Relaxed point defects in La2Rh3Si5 (Ibam)

Each is one defect in a periodic cell, named by the atoms that it adds and removes. Nearby atoms may have rearranged, and its site needn't be the most stable one. Unless it was free, the lattice is the bulk crystal's, which may come from another functional.

One interstitial H atom (HLa4Rh6Si10), relaxed in r2SCAN with the lattice free:
21
Lattice="-0.0028 -0.0049 5.9224 -5.0153 -5.9462 -14.7986 5.0079 -5.9281 -14.8034" pbc="T T T"
Si 0.037 -9.178 -22.14
Si 0.028 -9.165 -19.207
Rh -1.072 -7.588 -17.677
La 2.368 -7.459 -17.719
Si -3.538 -7.222 -17.678
Rh 1.147 -7.576 -14.756
La -2.32 -7.501 -14.77
Si 3.558 -7.196 -14.766
Si 0.134 -5.871 -13.376
Rh -4.965 -5.919 -13.273
H -1.413 -6.332 -12.907
Rh -4.985 -5.914 -10.303
Si 0.036 -5.946 -10.264
Rh -1.059 -4.264 -8.877
Si -3.477 -4.651 -8.838
La 2.396 -4.346 -8.842
Si 3.538 -4.644 -5.867
La -2.3 -4.382 -5.862
Rh 1.102 -4.318 -5.843
Si 0.037 -2.659 -4.396
Si 0.022 -2.71 -1.423
